Relaxed structures: Ibam Ba2ZnSb2(110) on I-42d CuAlSe2(101)

2 cells of Ba2ZnSb2(110) on 3 of CuAlSe2(101), with [001] along [11-1]; the film is strained by −2.7% and −4.2% in the plane and +3.3% along its normal. The learned potential PET-MAD placed the film on the substrate, for up to three pairs of terminations. DFT then relaxed up to 6 Å on each side of the interface, with the rest of the substrate held and the rest of the film rigid, and the same atoms of each slab alone.

The interface (30 Al, 32 Ba, 30 Cu, 32 Sb, 60 Se and 16 Zn atoms), relaxed in r2SCAN+rVV10:
200
Lattice="-2.7877 6.1718 0 -13.9382 -6.1718 0 0 0 64" pbc="T T F"
Se -15.317 -0.845 6.778
Se -9.741 -0.845 6.778
Se -4.166 -0.845 6.778
Se -12.588 -3.244 7.738
Se -9.8 2.928 7.738
Se -4.225 2.928 7.738
Al -14.384 0.839 8.024
Al -8.809 0.839 8.024
Al -3.233 0.839 8.024
Al -11.143 -1.52 8.525
Al -5.568 -1.52 8.525
Al -2.78 4.652 8.525
Se -12.444 0.416 9.28
Se -6.868 0.416 9.28
Se -1.293 0.416 9.28
Cu -13.763 -3.869 9.72
Cu -10.975 2.303 9.72
Cu -5.4 2.303 9.72
Se -15.343 -2.104 10.433
Se -9.768 -2.104 10.433
Se -6.98 4.068 10.433
Cu -13.98 -0.21 11.009
Cu -8.405 -0.21 11.009
Cu -2.83 -0.21 11.009
Se -12.535 -4.495 11.705
Se -9.747 1.677 11.705
Se -4.172 1.677 11.705
Al -11.151 -2.642 12.302
Al -8.363 3.53 12.302
Al -2.788 3.53 12.302
Se -12.533 -0.784 12.923
Se -6.958 -0.784 12.923
Se -4.17 5.387 12.923
Al -13.938 -5.098 13.545
Al -11.151 1.073 13.545
Al -5.575 1.073 13.545
Se -9.757 -3.246 14.157
Se -6.969 2.926 14.157
Se -1.394 2.926 14.157
Cu -13.938 -1.383 14.789
Cu -8.363 -1.383 14.789
Cu -5.575 4.789 14.789
Se -15.344 0.475 15.41
Se -9.768 0.475 15.41
Se -4.193 0.475 15.41
Cu -11.151 -3.839 16.032
Cu -8.363 2.333 16.032
Cu -2.788 2.333 16.032
Se -12.544 -1.976 16.664
Se -6.969 -1.976 16.664
Se -4.181 4.195 16.664
Al -11.151 -0.124 17.276
Al -5.575 -0.124 17.276
Al -2.788 6.048 17.276
Se -12.533 1.734 17.898
Se -6.958 1.734 17.898
Se -1.382 1.734 17.898
Al -13.938 -2.58 18.519
Al -8.363 -2.58 18.519
Al -5.575 3.592 18.519
Se -15.332 -0.728 19.131
Se -9.757 -0.728 19.131
Se -4.181 -0.728 19.131
Cu -13.938 1.135 19.763
Cu -8.363 1.135 19.763
Cu -2.788 1.135 19.763
Se -12.556 -3.179 20.385
Se -9.768 2.993 20.385
Se -4.193 2.993 20.385
Cu -11.151 -1.321 21.006
Cu -5.575 -1.321 21.006
Cu -2.788 4.851 21.006
Se -12.544 0.542 21.638
Se -6.969 0.542 21.638
Se -1.394 0.542 21.638
Al -13.938 -3.777 22.25
Al -11.151 2.394 22.25
Al -5.575 2.394 22.25
Se -15.321 -1.92 22.872
Se -9.745 -1.92 22.872
Se -6.958 4.252 22.872
Al -13.938 -0.062 23.494
Al -8.363 -0.062 23.494
Al -2.788 -0.062 23.494
Se -12.544 -4.381 24.105
Se -9.757 1.791 24.105
Se -4.181 1.791 24.105
Cu -11.151 -2.518 24.737
Cu -8.363 3.654 24.737
Cu -2.788 3.654 24.737
Se -12.556 -0.66 25.359
Se -6.98 -0.66 25.359
Se -4.193 5.511 25.359
Cu -14.014 -4.936 25.911
Cu -11.16 1.174 26.03
Cu -5.506 1.169 26.096
Se -9.744 -3.091 26.555
Se -6.943 3.072 26.636
Se -1.435 3.062 26.614
Al -13.948 -1.291 27.205
Al -8.344 -1.279 27.218
Al -5.508 4.882 27.265
Se -15.366 0.558 27.677
Se -9.617 0.663 27.802
Se -4.024 0.629 28.009
Al -11.189 -3.775 28.341
Al -8.316 2.559 28.539
Cu -11.722 0.313 28.677
Al -2.528 2.483 28.684
Se -12.522 -1.882 29.038
Se -6.994 -1.778 29.134
Se -4.168 4.242 29.167
Cu -0.313 0.208 29.288
Cu -5.867 0.42 29.451
Se -12.911 1.616 30.223
Se -1.038 2.084 30.48
Cu -8.551 -2.813 30.581
Se -7.364 1.845 30.571
Cu -5.133 2.548 30.893
Cu -13.587 -2.118 31.262
Ba -10.376 0.045 31.837
Ba -2.725 -0.256 31.917
Sb -3.664 3.091 32.845
Sb -8.658 -2.837 33.048
Ba -12.26 -4.616 33.148
Sb -13.105 -1.277 33.614
Ba -6.772 1.659 33.844
Sb -4.896 -1.182 34.303
Zn -10.634 -1.941 34.643
Zn -12.001 1.171 34.583
Zn -3.632 1.164 34.825
Zn -5.094 4.32 34.827
Sb -1.02 0.509 35.295
Sb -9.559 0.421 35.511
Ba -1.861 3.846 35.784
Ba -7.561 -2.398 36.127
Sb -10.781 -3.886 36.583
Sb -4.955 2.463 36.891
Ba -11.986 -0.666 37.615
Ba -3.623 -0.666 37.615
Ba -13.406 -4.986 38.538
Ba -7.831 1.186 38.538
Sb -14.779 -1.876 39.342
Sb -6.416 -1.876 39.342
Ba -9.504 -3.283 40.261
Ba -3.928 2.888 40.261
Sb -10.304 0.045 40.719
Sb -1.941 0.045 40.719
Zn -14.754 -3.738 41.386
Zn -16.133 -0.651 41.407
Zn -7.771 -0.651 41.407
Zn -9.179 2.434 41.386
Sb -12.222 -4.433 42.072
Sb -6.646 1.739 42.072
Ba -13.025 -1.108 42.531
Ba -4.662 -1.108 42.531
Sb -7.754 -2.512 43.448
Sb -2.179 3.66 43.448
Ba -9.124 0.601 44.251
Ba -0.761 0.601 44.251
Ba -10.544 -3.718 45.174
Ba -4.969 2.453 45.174
Sb -11.917 -0.609 45.978
Sb -3.554 -0.609 45.978
Ba -15.005 -2.016 46.897
Ba -6.642 -2.016 46.897
Sb -13.018 -4.86 47.355
Sb -7.442 1.312 47.355
Zn -11.892 -2.471 48.022
Zn -13.271 0.616 48.043
Zn -4.909 0.616 48.043
Zn -6.317 3.701 48.022
Sb -9.36 -3.166 48.709
Sb -3.784 3.006 48.709
Ba -10.163 0.16 49.167
Ba -1.8 0.16 49.167
Sb -13.255 -1.244 50.084
Sb -4.892 -1.244 50.084
Ba -11.837 -4.303 50.887
Ba -6.262 1.868 50.887
Ba -7.683 -2.451 51.81
Ba -2.107 3.72 51.81
Sb -9.077 0.636 52.592
Sb -0.714 0.636 52.592
Ba -12.25 -0.795 53.553
Ba -3.887 -0.795 53.553
Sb -10.238 -3.605 53.972
Sb -4.662 2.567 53.972
Zn -9.116 -1.195 54.593
Zn -10.478 1.815 54.593
Zn -2.115 1.815 54.593
Zn -3.541 4.977 54.593
Sb -14.961 -1.962 55.344
Sb -6.598 -1.962 55.344
Ba -12.998 -4.791 55.721
Ba -7.423 1.38 55.721
Sb -10.5 -0.008 56.663
Sb -2.137 -0.008 56.663
Ba -9.037 -3.064 57.27
Ba -3.462 3.108 57.27

The strained slab of Ibam Ba2ZnSb2(110) alone (32 Ba, 32 Sb and 16 Zn atoms), relaxed in r2SCAN+rVV10:
80
Lattice="-2.7877 6.1718 0 -13.9382 -6.1718 0 0 0 38.4" pbc="T T F"
Ba -10.646 -0.056 6.651
Ba -2.286 -0.06 6.651
Sb -9.192 -3.114 7.251
Sb -3.617 3.055 7.252
Ba -12.258 -4.498 8.192
Ba -6.682 1.671 8.197
Sb -13.107 -1.168 8.579
Sb -4.744 -1.171 8.583
Zn -10.581 -1.925 9.307
Zn -12.005 1.224 9.305
Zn -3.64 1.222 9.306
Zn -5.004 4.246 9.309
Sb -9.442 0.482 9.938
Sb -1.078 0.482 9.937
Ba -7.476 -2.351 10.356
Ba -1.899 3.822 10.354
Sb -10.614 -3.762 11.335
Sb -5.036 2.41 11.336
Ba -12.004 -0.672 12.104
Ba -3.641 -0.672 12.104
Ba -13.425 -4.992 13.026
Ba -7.85 1.18 13.026
Sb -14.797 -1.882 13.831
Sb -6.434 -1.882 13.831
Ba -9.522 -3.289 14.75
Ba -3.947 2.882 14.75
Sb -10.323 0.039 15.208
Sb -1.96 0.039 15.208
Zn -14.773 -3.744 15.874
Zn -16.152 -0.657 15.896
Zn -7.789 -0.657 15.896
Zn -9.197 2.428 15.874
Sb -12.24 -4.439 16.561
Sb -6.665 1.733 16.561
Ba -13.044 -1.113 17.019
Ba -4.681 -1.113 17.019
Sb -7.773 -2.518 17.936
Sb -2.197 3.654 17.936
Ba -9.142 0.595 18.739
Ba -0.779 0.595 18.739
Ba -10.563 -3.724 19.662
Ba -4.988 2.447 19.662
Sb -11.936 -0.614 20.467
Sb -3.573 -0.614 20.467
Ba -15.023 -2.022 21.386
Ba -6.66 -2.022 21.386
Sb -13.036 -4.866 21.844
Sb -7.461 1.306 21.844
Zn -11.911 -2.477 22.511
Zn -13.29 0.611 22.532
Zn -4.927 0.611 22.532
Zn -6.335 3.695 22.511
Sb -9.378 -3.172 23.197
Sb -3.803 3 23.197
Ba -10.182 0.154 23.655
Ba -1.819 0.154 23.655
Sb -13.274 -1.25 24.572
Sb -4.911 -1.25 24.572
Ba -11.856 -4.309 25.376
Ba -6.28 1.863 25.376
Ba -7.701 -2.457 26.298
Ba -2.126 3.715 26.298
Sb -9.095 0.63 27.081
Sb -0.733 0.63 27.081
Ba -12.269 -0.801 28.041
Ba -3.906 -0.801 28.041
Sb -10.256 -3.611 28.461
Sb -4.681 2.561 28.461
Zn -9.135 -1.201 29.082
Zn -10.497 1.809 29.082
Zn -2.134 1.809 29.082
Zn -3.56 4.971 29.082
Sb -14.979 -1.968 29.832
Sb -6.616 -1.968 29.832
Ba -13.016 -4.797 30.209
Ba -7.441 1.375 30.209
Sb -10.518 -0.014 31.151
Sb -2.155 -0.014 31.151
Ba -9.056 -3.07 31.759
Ba -3.481 3.102 31.759

The interface (30 Al, 32 Ba, 30 Cu, 32 Sb, 60 Se and 16 Zn atoms), relaxed in r2SCAN+rVV10:
200
Lattice="-2.7877 6.1718 0 -13.9382 -6.1718 0 0 0 64" pbc="T T F"
Se -12.922 1.656 6.681
Se -7.347 1.656 6.681
Se -1.771 1.656 6.681
Cu -14.055 -5.812 7.466
Cu -11.267 0.36 7.466
Cu -5.692 0.36 7.466
Cu -14.28 -3.264 8.018
Cu -8.704 -3.264 8.018
Cu -5.917 2.908 8.018
Se -15.204 -0.958 8.307
Se -9.628 -0.958 8.307
Se -4.053 -0.958 8.307
Al -13.839 1.017 8.759
Al -8.264 1.017 8.759
Al -2.689 1.017 8.759
Se -12.479 -3.329 9.52
Se -9.691 2.843 9.52
Se -4.116 2.843 9.52
Al -11.144 -1.414 10.113
Al -5.569 -1.414 10.113
Al -2.781 4.758 10.113
Se -12.547 0.419 10.73
Se -6.972 0.419 10.73
Se -1.397 0.419 10.73
Cu -13.939 -3.895 11.348
Cu -11.151 2.277 11.348
Cu -5.576 2.277 11.348
Se -15.344 -2.043 11.977
Se -9.768 -2.044 11.977
Se -6.98 4.128 11.977
Cu -13.938 -0.186 12.599
Cu -8.363 -0.186 12.599
Cu -2.788 -0.186 12.599
Se -12.544 -4.495 13.231
Se -9.757 1.677 13.231
Se -4.181 1.677 13.231
Al -11.151 -2.642 13.843
Al -8.363 3.53 13.843
Al -2.788 3.53 13.843
Se -12.533 -0.784 14.465
Se -6.958 -0.784 14.465
Se -4.17 5.387 14.465
Al -13.938 -5.098 15.086
Al -11.151 1.073 15.086
Al -5.575 1.073 15.086
Se -9.757 -3.246 15.698
Se -6.969 2.926 15.698
Se -1.394 2.926 15.698
Cu -13.938 -1.383 16.33
Cu -8.363 -1.383 16.33
Cu -5.575 4.789 16.33
Se -15.344 0.475 16.952
Se -9.768 0.475 16.952
Se -4.193 0.475 16.952
Cu -11.151 -3.839 17.573
Cu -8.363 2.333 17.573
Cu -2.788 2.333 17.573
Se -12.544 -1.976 18.205
Se -6.969 -1.976 18.205
Se -4.181 4.195 18.205
Al -11.151 -0.124 18.817
Al -5.575 -0.124 18.817
Al -2.788 6.048 18.817
Se -12.533 1.734 19.439
Se -6.958 1.734 19.439
Se -1.382 1.734 19.439
Al -13.938 -2.58 20.061
Al -8.363 -2.58 20.061
Al -5.575 3.592 20.061
Se -15.332 -0.728 20.672
Se -9.757 -0.728 20.672
Se -4.181 -0.728 20.672
Cu -13.938 1.135 21.304
Cu -8.363 1.135 21.304
Cu -2.788 1.135 21.304
Se -12.556 -3.179 21.926
Se -9.768 2.993 21.926
Se -4.193 2.993 21.926
Cu -11.151 -1.321 22.548
Cu -5.575 -1.321 22.548
Cu -2.788 4.851 22.548
Se -12.544 0.542 23.18
Se -6.969 0.542 23.18
Se -1.394 0.542 23.18
Al -13.938 -3.777 23.791
Al -11.151 2.394 23.791
Al -5.575 2.394 23.791
Se -15.321 -1.92 24.413
Se -9.745 -1.92 24.413
Se -6.958 4.252 24.413
Al -13.938 -0.062 25.035
Al -8.363 -0.062 25.035
Al -2.788 -0.062 25.035
Se -9.699 1.83 25.602
Se -12.565 -4.393 25.678
Se -4.158 1.812 25.667
Cu -2.745 3.659 26.337
Cu -11.083 -2.609 26.413
Cu -8.261 3.637 26.377
Se -6.814 -0.542 26.731
Se -12.523 -0.701 26.854
Se -4.221 5.488 26.933
Cu -11.059 1.086 27.393
Cu -14.091 -4.902 27.544
Cu -5.419 1.303 27.709
Se -9.412 -3.057 28.061
Se -7.063 2.958 28.326
Se -1.456 3.131 28.333
Al -8.231 -0.951 28.552
Al -13.902 -1.225 28.74
Al -5.673 4.871 28.787
Al -11.47 -3.365 29.057
Se -12.439 -5.483 29.268
Se -9.822 0.608 29.369
Se -4.03 0.616 29.576
Se -6.676 -1.306 30.224
Al -8.752 2.615 30.232
Al -2.73 2.45 30.401
Se -12.365 -1.78 30.493
Se -4.547 4.014 30.702
Ba -16.524 -0.169 32.051
Ba -8.883 -0.734 32.282
Sb -9.806 2.457 32.847
Sb -1.631 2.593 32.854
Ba -6.663 4.036 33.306
Ba -12.474 -2.186 33.848
Sb -5.981 0.611 33.993
Sb -14.298 0.7 34.365
Zn -6.917 -1.706 34.839
Zn -15.594 -1.654 34.891
Zn -8.359 1.352 34.864
Zn -14.106 -4.875 34.965
Sb -4.181 5.153 35.512
Sb -9.606 -1.108 35.605
Ba -3.391 1.786 35.93
Ba -11.486 1.797 36.031
Sb -14.195 -2.972 36.87
Sb -8.436 3.195 36.893
Ba -15.49 0.096 37.709
Ba -7.127 0.096 37.709
Ba -11.282 -1.756 38.632
Ba -5.707 4.415 38.632
Sb -12.697 1.306 39.437
Sb -4.334 1.306 39.437
Ba -9.609 2.713 40.356
Ba -1.246 2.713 40.356
Sb -8.809 -0.615 40.814
Sb -3.233 5.557 40.814
Zn -9.934 -3.004 41.48
Zn -11.342 0.081 41.502
Zn -2.98 0.081 41.502
Zn -4.359 3.168 41.48
Sb -12.467 -2.309 42.167
Sb -6.891 3.863 42.167
Ba -14.451 0.537 42.625
Ba -6.088 0.537 42.625
Sb -11.359 1.941 43.542
Sb -2.996 1.941 43.542
Ba -9.989 -1.171 44.346
Ba -4.414 5 44.346
Ba -14.144 -3.023 45.268
Ba -8.569 3.148 45.268
Sb -15.559 0.038 46.073
Sb -7.196 0.038 46.073
Ba -12.471 1.446 46.992
Ba -4.108 1.446 46.992
Sb -11.671 -1.882 47.45
Sb -6.095 4.289 47.45
Zn -12.796 -4.271 48.117
Zn -14.204 -1.187 48.138
Zn -5.841 -1.187 48.138
Zn -7.221 1.901 48.117
Sb -9.753 2.595 48.803
Sb -1.39 2.595 48.803
Ba -8.95 -0.73 49.261
Ba -3.374 5.442 49.261
Sb -14.221 0.674 50.178
Sb -5.858 0.674 50.178
Ba -12.851 -2.439 50.982
Ba -7.276 3.733 50.982
Ba -11.43 1.881 51.904
Ba -3.067 1.881 51.904
Sb -10.036 -1.206 52.687
Sb -4.461 4.965 52.687
Ba -15.226 0.225 53.647
Ba -6.863 0.225 53.647
Sb -14.45 -3.137 54.067
Sb -8.875 3.035 54.067
Zn -8.635 -2.385 54.688
Zn -9.997 0.625 54.688
Zn -1.634 0.625 54.688
Zn -3.06 3.787 54.688
Sb -12.515 1.391 55.439
Sb -4.152 1.392 55.439
Ba -11.69 -1.951 55.816
Ba -6.115 4.221 55.816
Sb -8.613 -0.562 56.758
Sb -3.038 5.61 56.758
Ba -10.076 2.494 57.365
Ba -1.713 2.494 57.365
